Relaxed structures: InSb/In0.5Ga0.5Sb on InSb(001)

Each layer is strained to the substrate's lattice, and an alloy is one quasirandom cell.

Bulk In0.5Ga0.5Sb, strained in its (001) plane (In0.5Ga0.5Sb), relaxed in r2SCAN+rVV10:
{"group": "C2", "cell": {"a": 13.054, "b": 13.054, "c": 12.202, "beta": 90.0}, "sites": [["Ga", "4c", 0.1206, 0.625, 0.8704], ["Ga", "4c", 0.1218, 0.625, 0.3793], ["Ga", "4c", 0.125, 0.8711, 0.6217], ["Ga", "4c", 0.125, 0.3789, 0.6198], ["In", "4c", 0.1252, 0.3787, 0.1286], ["In", "4c", 0.1252, 0.8713, 0.1292], ["In", "4c", 0.1284, 0.125, 0.3786], ["In", "4c", 0.1292, 0.1249, 0.8712], ["Sb", "2a", 0, 0.2497, 0], ["Sb", "2a", 0, 0.7388, 0], ["Sb", "2b", 0, 0.2611, 0.5], ["Sb", "2b", 0, 0.7498, 0.5], ["Sb", "4c", 0.0052, 0.5055, 0.7414], ["Sb", "4c", 0.006, 0.9943, 0.7417], ["Sb", "4c", 0.2387, 0.7501, 0.7503], ["Sb", "4c", 0.244, 0.5058, 0.9907], ["Sb", "4c", 0.2448, 0.4944, 0.4919], ["Sb", "4c", 0.2498, 0.2502, 0.7329]]}

A superlattice of the two layers (12 Ga, 36 In and 48 Sb atoms), relaxed in r2SCAN:
96
Lattice="9.2306 0 0 0 9.2306 0 0 0 37.8836" pbc="T T T"
In 9.213 4.636 0.829
In 4.633 9.208 0.838
In 9.213 9.208 0.831
In 4.633 4.639 0.884
Sb 2.306 9.209 2.449
Sb 2.294 4.636 2.464
Sb 6.938 4.617 2.503
Sb 6.925 9.229 2.487
In 2.304 2.303 4.071
In 6.928 2.303 4.118
In 2.303 6.927 4.114
In 6.929 6.927 4.122
Sb 0.012 2.305 5.733
Sb 4.604 2.307 5.725
Sb 4.613 6.923 5.741
Sb 0.003 6.925 5.75
In 0.003 0.004 7.371
In 4.612 0.003 7.366
In 0.003 4.611 7.37
In 4.612 4.611 7.367
Sb 2.308 0.001 9
Sb 6.923 0.002 8.995
Sb 2.308 4.615 9.004
Sb 6.922 4.614 8.999
In 2.305 2.305 10.63
In 6.925 2.305 10.629
In 2.305 6.926 10.631
In 6.925 6.926 10.631
Sb 0 2.306 12.265
Sb 4.615 2.297 12.254
Sb 0.002 6.926 12.27
Sb 4.613 6.934 12.26
In 0.003 0.004 13.906
In 4.611 0.004 13.907
In 0.003 4.612 13.898
In 4.611 4.612 13.864
Sb 6.923 0.004 15.535
Sb 2.325 4.603 15.515
Sb 6.905 4.613 15.499
Sb 2.306 0.014 15.551
In 6.902 2.325 17.15
In 2.327 6.908 17.141
In 6.902 6.908 17.139
In 2.326 2.324 17.193
Sb 9.229 6.841 18.738
Sb 4.636 2.304 18.845
Sb 9.208 2.396 18.778
Sb 4.615 6.926 18.806
Ga 4.627 4.632 20.249
Ga 9.209 4.636 20.245
Ga 4.632 9.212 20.267
In 9.21 9.217 20.299
Sb 2.304 4.618 21.645
Sb 6.916 4.691 21.716
Sb 2.42 0.001 21.764
Sb 6.806 9.142 21.834
In 2.351 2.35 23.33
In 6.883 2.34 23.332
In 2.34 6.885 23.328
Ga 6.875 6.877 23.285
Sb 9.11 6.919 24.771
Sb 0.002 2.301 24.895
Sb 4.724 6.82 24.89
Sb 4.617 2.416 25.015
Ga 4.661 4.659 26.473
In 9.195 4.651 26.457
In 4.654 9.196 26.474
In 9.186 9.185 26.466
Sb 2.413 4.718 27.934
Sb 6.825 4.617 28.047
Sb 2.304 9.119 28.045
Sb 6.921 0.005 28.16
In 2.341 2.339 29.512
Ga 6.883 2.348 29.538
Ga 2.349 6.879 29.506
Ga 6.893 6.889 29.52
Sb 0.005 6.817 30.886
Sb 9.129 2.421 30.991
Sb 4.621 6.918 30.999
Sb 4.714 2.306 31.105
In 9.203 9.199 32.444
Ga 4.648 4.649 32.485
Ga 9.194 4.658 32.464
Ga 4.66 9.19 32.489
Sb 2.401 0 33.921
Sb 2.302 4.619 33.85
Sb 6.924 4.723 33.967
Sb 6.846 9.123 34.037
In 2.328 2.331 35.513
In 6.907 2.327 35.52
In 2.323 6.903 35.516
Ga 6.906 6.903 35.543
Sb 9.141 6.923 37.039
Sb 0.003 2.306 37.117
Sb 4.704 6.901 37.077
Sb 4.615 2.329 37.159
